Relaxed structures from a DFT study of N on O's site at the threading screw (c-type) dislocation in ZnO (P63mc)

They can include metastable forms and reference structures, such as a clean host or a free molecule. Learned potentials proposed many of the starting structures, and made any amorphous part.

The defect in the dipole's cell (NO335Zn336, charge +2, net moment 1 μB), relaxed in r2SCAN:
672
Lattice="17.7143 -19.567 2.6031 20.9673 19.567 -2.603 0 0 10.4225" pbc="T T T"
O 27.643 12.134 -1.491
O 18.021 12.126 -1.35
O 24.435 12.141 -1.289
O 16.391 14.917 -1.278
O 21.221 12.132 -1.24
O 19.588 14.963 -1.096
O 22.819 14.958 -1.076
Zn 14.75 10.233 -1.037
Zn 27.693 10.26 -0.915
Zn 16.393 7.475 -0.849
Zn 26.063 7.469 -0.782
Zn 17.996 10.239 -0.768
Zn 16.357 12.993 -0.788
O 21.178 17.761 -0.784
Zn 19.607 7.438 -0.667
Zn 21.223 10.245 -0.663
Zn 24.454 10.26 -0.713
Zn 26.083 13.052 -0.701
Zn 17.99 4.648 -0.588
Zn 24.464 4.651 -0.55
Zn 22.843 7.448 -0.645
Zn 19.6 13.045 -0.602
Zn 22.838 13.048 -0.575
Zn 21.226 4.653 -0.49
Zn 17.95 15.813 -0.435
Zn 21.21 15.83 -0.355
Zn 19.62 1.874 -0.25
Zn 22.844 1.873 -0.236
O 35.634 1.864 -0.215
O 5.126 4.654 -0.107
Zn 1.877 0.897 0.123
Zn 5.112 0.891 0.103
O 8.304 4.776 0.085
Zn 14.597 -0.891 0.168
Zn 8.312 0.848 0.187
Zn 37.324 0.885 0.196
O 32.43 1.896 0.247
O 9.768 2.126 0.169
O 29.041 -2.118 0.3
Zn 27.546 -0.865 0.27
O 34.084 4.677 0.25
Zn 34.125 0.799 0.415
O 9.998 7.466 0.421
Zn 16.347 -3.664 0.503
Zn 6.731 3.666 0.502
Zn 26.034 -3.683 0.562
O 11.651 4.647 0.6
O 11.601 10.279 0.585
Zn 11.541 1.541 0.748
O 30.845 4.667 0.714
O 30.924 -4.65 0.795
Zn 13.13 -3.584 0.846
O 13.217 7.473 0.793
Zn 30.718 -1.451 0.892
Zn 9.831 3.921 0.923
Zn 8.286 6.579 0.857
O 29.245 7.459 0.915
O 14.806 10.291 0.944
Zn 27.599 -6.575 0.971
Zn 32.56 3.771 1.024
O 8.272 -4.606 1.084
Zn 29.114 -3.922 1.079
Zn 30.978 1.108 1.126
O 29.237 1.888 1.117
O 13.449 1.991 1.072
O 14.84 4.696 1.132
O 16.428 7.475 1.13
O 27.627 10.25 1.065
Zn 11.566 -6.485 1.235
O 9.951 -1.707 1.195
O 27.619 4.661 1.188
Zn 11.541 6.522 1.22
O 26.018 7.455 1.197
O 18.014 10.288 1.209
O 16.385 13.124 1.185
O 19.614 7.439 1.312
O 22.825 7.441 1.335
O 21.214 10.271 1.316
O 24.418 10.279 1.266
O 26.026 13.095 1.281
Zn 9.952 -9.303 1.379
Zn 30.843 -6.547 1.385
O 5.085 -4.608 1.41
O 32.502 -1.915 1.429
O 18.001 4.609 1.392
O 24.444 4.612 1.432
Zn 30.925 6.548 1.354
Zn 13.136 9.335 1.403
O 19.601 13.107 1.375
O 22.809 13.094 1.403
Zn 9.969 -3.682 1.501
O 21.222 4.613 1.491
Zn 29.303 9.339 1.537
O 17.954 15.922 1.538
Zn 8.347 -6.499 1.609
O 6.697 -1.807 1.58
O 16.364 1.765 1.649
O 26.099 1.801 1.635
Zn 13.152 3.823 1.648
Zn 29.313 3.801 1.596
Zn 14.722 12.137 1.601
O 21.183 15.898 1.621
O 19.605 1.8 1.733
O 22.855 1.801 1.746
Zn 14.755 6.582 1.656
Zn 27.681 6.567 1.717
Zn 16.361 9.345 1.724
Zn 27.659 12.095 1.748
O 3.471 -1.807 1.758
O 35.609 -1.79 1.83
Zn 26.052 9.331 1.804
Zn 32.407 -3.841 1.852
Zn 17.972 6.514 1.903
Zn 24.448 6.52 1.948
Zn 19.59 9.318 1.903
Zn 22.827 9.322 1.932
Zn 17.963 12.136 1.877
Zn 24.441 12.132 1.943
Zn 16.285 14.945 1.92
Zn 6.751 -3.736 2.004
Zn 16.339 3.717 1.985
Zn 26.081 3.737 2.044
Zn 21.211 6.519 2.005
Zn 21.201 12.122 1.99
O 17.934 -0.999 2.067
O 21.212 -0.987 2.06
O 24.472 -0.993 2.096
O 1.858 0.974 2.106
O 5.125 0.983 2.092
Zn 19.557 14.922 2.139
Zn 3.496 -3.733 2.188
O 14.566 -1.055 2.203
O 27.656 -0.977 2.245
O 8.354 1.016 2.19
O 37.272 0.968 2.178
Zn 19.586 3.727 2.167
Zn 22.834 3.727 2.183
Zn 22.813 14.916 2.155
O 19.587 -3.758 2.35
Zn 8.254 -0.921 2.271
Zn 11.054 -0.636 2.256
Zn 14.641 0.952 2.27
Zn 27.731 0.962 2.265
O 22.846 -3.756 2.379
Zn 5.112 -0.958 2.449
Zn 17.969 0.94 2.438
Zn 24.475 0.946 2.449
O 33.985 0.932 2.393
Zn 21.158 17.696 2.431
O 19.585 -14.919 2.45
O 21.216 -6.532 2.545
O 16.329 -3.759 2.482
Zn 1.863 -0.957 2.519
Zn 21.218 0.943 2.471
O 6.751 3.757 2.492
O 16.327 -14.923 2.561
O 17.969 -12.135 2.635
O 21.215 -12.122 2.6
O 19.595 -9.33 2.632
O 17.974 -6.534 2.596
O 26.104 -3.737 2.552
Zn 33.909 -1.067 2.569
Zn 37.273 -0.973 2.561
N 30.481 -0.175 2.615
O 24.434 -12.07 2.721
O 16.361 -9.339 2.748
O 22.831 -9.306 2.668
O 24.472 -6.528 2.656
O 11.549 1.123 2.695
O 14.736 -12.109 2.824
O 14.731 -6.573 2.803
O 13.08 -3.799 2.833
Zn 16.297 -1.811 2.833
Zn 19.571 -1.835 2.781
Zn 22.823 -1.833 2.807
Zn 3.499 1.825 2.819
O 8.353 6.572 2.832
O 26.09 -9.305 2.869
Zn 6.719 1.826 2.914
O 9.953 3.852 2.875
Zn 17.988 -15.886 3.04
Zn 21.216 -15.888 3.002
O 13.111 -9.316 3.015
O 27.708 -6.486 2.95
Zn 21.204 -4.629 3.049
O 29.324 -3.66 3.016
Zn 26.042 -1.811 2.962
Zn 35.697 1.781 3.012
O 32.441 3.713 3
O 9.997 9.327 3.026
O 11.493 -12.109 3.143
Zn 17.979 -4.625 3.104
Zn 24.437 -4.625 3.145
Zn 5.105 4.636 3.113
Zn 14.776 -15.903 3.234
Zn 19.608 -13.084 3.188
Zn 22.822 -13.08 3.23
Zn 19.603 -7.446 3.216
O 11.492 -6.504 3.215
Zn 9.822 1.921 3.218
O 11.604 6.498 3.202
Zn 16.386 -13.081 3.301
Zn 18.003 -10.273 3.298
Zn 21.214 -10.262 3.26
Zn 16.4 -7.456 3.339
Zn 22.818 -7.428 3.25
Zn 14.778 -4.67 3.302
Zn 29.249 -1.717 3.251
O 30.855 6.488 3.338
Zn 24.417 -10.222 3.385
O 9.888 -9.307 3.359
O 30.918 -6.449 3.369
Zn 13.194 -1.934 3.394
Zn 32.614 1.84 3.446
Zn 8.258 4.684 3.389
O 13.207 9.297 3.382
Zn 14.784 -10.242 3.488
Zn 26.035 -7.43 3.451
Zn 27.623 -4.597 3.483
O 9.759 -3.835 3.47
O 30.821 0.782 3.539
Zn 34.158 4.648 3.454
O 29.249 9.307 3.518
Zn 13.181 -13.03 3.564
Zn 13.171 -7.437 3.638
O 8.245 -6.544 3.59
O 13.149 3.586 3.617
O 29.234 3.698 3.594
O 14.793 6.458 3.63
Zn 9.929 7.449 3.639
O 14.815 12.115 3.576
Zn 27.646 -10.239 3.652
O 27.639 6.508 3.696
O 16.41 9.288 3.7
O 27.627 12.108 3.727
Zn 11.563 -10.237 3.797
Zn 29.24 -7.427 3.788
Zn 11.542 -4.612 3.805
O 32.451 -3.547 3.827
O 26.029 9.308 3.782
Zn 11.541 10.259 3.818
Zn 11.481 4.638 3.853
Zn 30.941 4.641 3.947
O 18.009 6.46 3.881
O 24.441 6.46 3.928
O 19.623 9.287 3.881
O 22.833 9.295 3.911
O 18.021 12.114 3.852
O 24.435 12.139 3.922
O 16.418 14.948 3.895
Zn 9.95 -7.44 4.005
Zn 30.779 -4.616 4.02
O 6.664 -3.646 3.994
O 11.342 -1.386 3.959
O 16.384 3.641 3.963
O 26.064 3.619 4.031
O 21.228 6.471 3.983
Zn 13.125 7.435 4.04
O 21.223 12.122 3.97
O 19.609 3.667 4.145
Zn 29.312 7.455 4.141
O 19.605 14.946 4.12
O 22.831 14.954 4.135
O 3.442 -3.671 4.168
O 22.838 3.659 4.161
Zn 14.749 10.233 4.176
Zn 9.548 -2.137 4.342
O 8.163 -0.792 4.252
O 27.654 0.749 4.297
O 14.632 0.834 4.271
Zn 12.798 1.724 4.328
Zn 14.698 4.604 4.324
Zn 27.685 10.235 4.305
Zn 8.266 -4.754 4.367
O 5.034 -0.878 4.428
O 17.958 0.882 4.415
O 21.219 0.882 4.45
O 24.458 0.855 4.432
Zn 29.07 1.994 4.395
Zn 27.661 4.701 4.401
Zn 16.355 7.424 4.357
Zn 26.057 7.461 4.432
Zn 17.982 10.225 4.433
Zn 16.366 13.024 4.386
O 21.21 17.756 4.413
O 1.807 -0.893 4.498
O 33.812 -0.9 4.549
O 37.21 -0.894 4.539
Zn 19.592 7.427 4.539
Zn 21.217 10.234 4.546
Zn 24.449 10.258 4.498
Zn 26.08 13.057 4.511
Zn 5.09 -4.646 4.635
Zn 17.95 4.629 4.624
Zn 22.838 7.438 4.566
Zn 19.599 13.028 4.606
Zn 22.837 13.044 4.635
Zn 21.214 4.642 4.719
Zn 24.465 4.633 4.662
O 16.365 -1.88 4.822
O 19.622 -1.88 4.763
O 22.907 -1.881 4.79
Zn 16.26 1.848 4.78
O 3.494 1.869 4.801
Zn 17.973 15.808 4.767
Zn 21.222 15.827 4.847
Zn 6.662 -1.867 4.902
O 26.256 -1.866 4.95
Zn 32.086 -1.925 4.901
Zn 26.084 1.826 4.882
O 6.8 1.861 4.899
O 17.956 -15.827 5.021
O 21.213 -15.82 4.983
O 21.243 -4.651 5.03
Zn 3.446 -1.875 4.993
Zn 35.551 -1.867 4.976
O 35.589 1.839 4.999
Zn 19.575 1.863 4.951
Zn 22.838 1.857 4.968
O 17.978 -4.653 5.084
O 24.528 -4.641 5.129
O 10.128 1.881 5.149
O 5.145 4.641 5.096
O 14.703 -15.857 5.214
O 19.596 -13.043 5.167
O 22.841 -13.025 5.211
O 21.225 -10.236 5.24
O 19.605 -7.447 5.196
O 22.862 -7.427 5.23
O 29.8 -1.813 5.193
O 16.341 -13.053 5.281
O 17.985 -10.265 5.276
O 16.382 -7.49 5.317
O 14.793 -4.771 5.282
Zn 17.996 -0.898 5.287
Zn 21.249 -0.912 5.285
Zn 24.532 -0.916 5.328
Zn 1.871 0.9 5.333
Zn 5.137 0.893 5.319
O 24.469 -10.21 5.362
O 26.125 -7.42 5.428
O 13.328 -2.12 5.368
Zn 27.95 -0.959 5.429
Zn 14.792 -0.851 5.386
Zn 8.479 0.887 5.394
Zn 37.293 0.881 5.411
O 32.429 2.007 5.413
O 8.405 4.652 5.359
O 34.1 4.713 5.432
Zn 17.967 -17.747 5.464
O 13.108 -13.041 5.541
O 14.729 -10.246 5.468
O 27.833 -4.594 5.455
O 13.1 -7.456 5.621
Zn 19.612 -3.683 5.582
Zn 22.856 -3.691 5.603
Zn 34.034 0.81 5.589
O 10.008 7.445 5.618
Zn 19.6 -14.943 5.682
Zn 16.373 -3.666 5.695
Zn 6.743 3.662 5.731
Zn 16.376 -14.95 5.793
Zn 21.21 -12.117 5.831
O 11.495 -10.261 5.778
O 29.349 -7.442 5.765
Zn 18 -6.483 5.822
Zn 21.219 -6.482 5.778
O 11.443 -4.639 5.803
Zn 26.103 -3.679 5.784
O 11.636 4.639 5.826
O 11.601 10.248 5.797
Zn 17.998 -12.139 5.868
Zn 19.605 -9.302 5.863
Zn 22.817 -9.284 5.904
Zn 24.452 -6.477 5.89
Zn 11.552 -1.535 5.95
O 30.811 4.637 5.941
Zn 24.406 -12.087 5.965
Zn 16.405 -9.333 5.985
O 9.876 -7.458 5.989
O 31.01 -4.628 6.003
Zn 8.334 6.492 6.05
O 13.205 7.44 6.016
Zn 14.788 -12.116 6.052
Zn 26.05 -9.288 6.095
Zn 14.816 -6.572 6.055
Zn 13.267 -3.915 6.12
Zn 9.958 3.585 6.067
O 29.238 7.469 6.122
Zn 13.169 -9.316 6.246
Zn 27.685 -6.46 6.157
Zn 29.36 -3.542 6.187
O 14.808 10.25 6.154
O 8.252 -4.688 6.343
O 9.641 -1.986 6.284
Zn 32.602 3.863 6.262
O 14.816 4.608 6.297
O 16.412 7.434 6.333
O 27.645 10.289 6.284
Zn 11.568 -12.119 6.377
Zn 11.555 -6.512 6.418
O 13.141 1.711 6.399
Zn 30.88 1.656 6.369
O 29.032 1.965 6.358
O 27.572 4.704 6.38
O 26.012 7.481 6.409
O 18.028 10.232 6.411
O 16.444 13.009 6.365
Zn 11.524 6.488 6.456
O 19.62 7.423 6.519
O 22.83 7.439 6.545
O 21.226 10.261 6.526
O 24.426 10.289 6.476
O 26.048 13.11 6.491
Zn 9.955 -9.32 6.589
Zn 30.855 -6.503 6.616
O 5.088 -4.603 6.615
O 17.999 4.609 6.608
O 24.442 4.609 6.642
Zn 30.913 6.549 6.557
Zn 13.137 9.305 6.612
O 19.623 13.079 6.587
O 22.828 13.092 6.614
Zn 13.12 3.687 6.712
O 21.226 4.609 6.699
Zn 29.309 9.35 6.75
O 32.5 -1.749 6.831
O 16.391 1.805 6.777
Zn 14.743 6.501 6.83
Zn 14.746 12.098 6.794
O 18.014 15.896 6.755
O 21.226 15.892 6.827
Zn 8.335 -6.574 6.858
Zn 9.943 -3.817 6.856
O 6.727 -1.764 6.875
O 19.611 1.802 6.934
O 26.084 1.765 6.87
Zn 29.233 3.887 6.894
Zn 27.668 6.598 6.94
Zn 16.363 9.305 6.924
Zn 32.458 -3.779 7.04
O 3.485 -1.803 6.975
O 35.707 -1.812 6.963
O 22.854 1.796 6.952
Zn 26.068 9.358 7.016
Zn 17.973 6.513 7.111
Zn 19.611 9.295 7.115
Zn 22.843 9.319 7.142
Zn 18.013 12.063 7.093
Zn 6.753 -3.716 7.204
Zn 16.338 3.734 7.206
Zn 26.074 3.716 7.247
Zn 21.22 6.512 7.214
Zn 24.454 6.519 7.156
Zn 21.231 12.108 7.202
Zn 24.468 12.141 7.153
Zn 16.448 14.767 7.172
O 17.976 -0.991 7.276
O 21.248 -0.989 7.268
O 24.537 -1.004 7.309
O 1.871 0.978 7.316
O 5.152 0.995 7.303
Zn 19.622 14.889 7.345
O 17.921 -17.704 7.447
Zn 3.503 -3.731 7.404
O 27.933 -1.107 7.441
O 14.747 -1.017 7.387
O 37.278 0.973 7.395
O 8.518 1.051 7.43
Zn 19.59 3.727 7.37
Zn 22.835 3.722 7.391
Zn 22.856 14.912 7.365
Zn 8.455 -0.955 7.493
Zn 12.031 0.646 7.459
Zn 14.834 0.921 7.471
Zn 27.687 0.864 7.494
O 19.608 -3.757 7.563
O 22.867 -3.765 7.582
Zn 17.977 0.95 7.633
O 33.998 1.002 7.583
O 19.588 -14.926 7.662
O 16.35 -3.759 7.685
Zn 1.881 -0.952 7.73
Zn 34.2 -0.952 7.75
Zn 5.126 -0.944 7.673
Zn 31.396 -0.557 7.737
Zn 21.216 0.941 7.678
Zn 24.453 0.933 7.676
O 6.763 3.754 7.71
Zn 21.253 17.679 7.658
O 16.324 -14.93 7.774
O 17.972 -12.141 7.847
O 21.223 -12.133 7.811
O 19.599 -9.336 7.843
O 17.982 -6.539 7.803
O 21.224 -6.539 7.756
O 26.124 -3.776 7.759
Zn 37.334 -0.968 7.768
O 24.467 -12.123 7.941
O 22.841 -9.327 7.881
O 24.473 -6.538 7.868
O 11.55 -1.12 7.893
O 14.745 -12.098 8.029
O 16.367 -9.338 7.962
O 14.75 -6.567 8.032
Zn 19.608 -1.833 7.994
Zn 22.863 -1.843 8.005
Zn 3.519 1.831 8.024
O 8.362 6.57 8.025
O 26.087 -9.336 8.071
O 27.711 -6.56 8.131
O 13.144 -3.85 8.072
Zn 16.384 -1.827 8.106
Zn 26.137 -1.84 8.088
Zn 6.792 1.808 8.064
O 10.01 3.798 8.055
Zn 17.987 -15.89 8.25
Zn 21.224 -15.889 8.211
O 13.11 -9.314 8.225
O 29.369 -3.778 8.179
O 30.853 1.186 8.245
Zn 35.72 1.823 8.222
O 32.489 3.802 8.23
O 9.982 9.313 8.237
Zn 18.001 -4.631 8.304
Zn 21.225 -4.634 8.26
Zn 5.116 4.622 8.335
Zn 14.764 -15.911 8.428
Zn 19.611 -13.089 8.4
Zn 22.83 -13.094 8.444
O 11.488 -12.11 8.358
Zn 19.611 -7.451 8.427
O 11.492 -6.491 8.401
Zn 24.45 -4.635 8.368
Zn 13.277 -1.918 8.411
O 11.6 6.505 8.437
Zn 16.385 -13.085 8.51
Zn 18.008 -10.279 8.512
Zn 21.217 -10.272 8.471
Zn 22.824 -7.445 8.46
Zn 8.314 4.67 8.527
O 30.852 6.514 8.534
Zn 24.427 -10.264 8.588
O 9.889 -9.287 8.57
Zn 16.417 -7.461 8.564
Zn 26.034 -7.46 8.647
O 30.924 -6.507 8.596
Zn 14.843 -4.676 8.587
Zn 27.656 -4.671 8.623
Zn 9.894 1.934 8.615
O 13.206 9.308 8.593
Zn 14.787 -10.234 8.701
Zn 32.641 1.928 8.696
O 13.325 3.834 8.682
Zn 34.203 4.692 8.699
O 29.25 9.316 8.728
Zn 13.193 -13.005 8.779
Zn 13.171 -7.433 8.838
O 8.3 -6.452 8.834
O 9.947 -3.58 8.825
Zn 29.234 -1.942 8.752
O 14.842 6.545 8.811
O 14.814 12.114 8.778
Zn 27.642 -10.266 8.858
O 29.235 3.708 8.854
O 27.643 6.507 8.916
Zn 9.921 7.438 8.86
O 16.425 9.323 8.905
Zn 11.56 -10.232 9.011
Zn 29.24 -7.459 9.004
O 32.627 -3.848 8.985
Zn 11.546 4.616 9.025
O 26.037 9.318 8.993
Zn 11.528 10.235 9.027
Zn 11.617 -4.629 9.056
O 18.023 6.475 9.093
O 24.443 6.474 9.136
O 19.629 9.296 9.095
O 22.835 9.304 9.122
Zn 9.97 -7.424 9.238
Zn 30.835 -4.658 9.229
O 6.709 -3.64 9.182
O 11.741 1.375 9.173
O 16.416 3.645 9.196
O 26.058 3.649 9.229
Zn 30.945 4.67 9.156
O 21.235 6.478 9.194
Zn 13.139 7.443 9.232
O 3.483 -3.672 9.383
O 31.061 -1.334 9.392
O 19.63 3.67 9.35
O 22.843 3.668 9.37
Zn 29.312 7.465 9.357
Zn 8.4 -4.598 9.534
Zn 10.318 -1.719 9.545
O 8.47 -0.838 9.494
O 14.912 0.789 9.453
O 27.672 0.783 9.497
Zn 29.29 1.876 9.497
Zn 13.533 2.136 9.549
Zn 6.738 -7.416 9.557
O 18.035 0.872 9.613
Zn 27.671 4.691 9.633
Zn 14.818 4.754 9.579
O 1.88 -0.896 9.71
O 5.139 -0.888 9.65
O 34.196 -0.855 9.722
O 37.334 -0.894 9.748
O 21.241 0.882 9.658
O 24.462 0.873 9.654
Zn 5.147 -4.63 9.848
Zn 32.801 -2.173 9.878
O 19.569 -1.882 9.976
O 22.823 -1.893 9.986
Zn 6.843 -1.849 10.005
O 3.487 1.875 10.006
O 16.274 -1.867 10.091
O 26.047 -1.909 10.067
O 6.736 1.878 10.054
Zn 16.416 1.865 10.098
Zn 26.096 1.87 10.068
O 17.963 -15.822 10.23
O 21.219 -15.815 10.191
O 21.205 -4.657 10.24
Zn 3.531 -1.874 10.198
O 24.46 -4.663 10.347
O 17.939 -4.648 10.287
O 12.943 -1.885 10.341
Zn 35.773 -1.928 10.283
O 14.714 -15.825 10.411
O 19.591 -13.038 10.378
O 22.834 -13.04 10.423
O 21.209 -10.242 10.45
O 19.58 -7.444 10.407
O 22.83 -7.442 10.439
O 16.343 -13.039 10.49
O 17.968 -10.247 10.49
O 16.339 -7.444 10.54
Zn 17.94 -0.898 10.505
Zn 21.192 -0.909 10.498
Zn 24.415 -0.907 10.531
O 24.443 -10.238 10.565
O 26.057 -7.487 10.627
O 27.64 -4.767 10.603
O 14.68 -4.651 10.557
Zn 17.981 -17.74 10.671
O 14.726 -10.228 10.679
O 13.121 -13.01 10.755
O 13.083 -7.443 10.818
Zn 19.58 -3.685 10.792
Zn 22.812 -3.692 10.819
Zn 19.608 -14.938 10.892
Zn 16.39 -14.935 11.002
Zn 21.209 -12.122 11.043
O 11.494 -10.244 10.988
O 29.311 -7.462 10.988
Zn 17.982 -6.474 11.04
Zn 21.198 -6.486 10.988
O 11.45 -4.638 11.029
Zn 17.997 -12.124 11.078
Zn 19.597 -9.3 11.075
Zn 22.806 -9.297 11.112
Zn 24.42 -6.495 11.096
Zn 24.408 -12.114 11.165
Zn 16.391 -9.296 11.195
O 9.885 -7.438 11.214
Zn 14.8 -12.092 11.27
Zn 26.019 -9.337 11.31
Zn 14.759 -6.488 11.251
Zn 13.166 -9.294 11.457
Zn 11.567 -12.103 11.585
O 17.942 -17.694 12.652
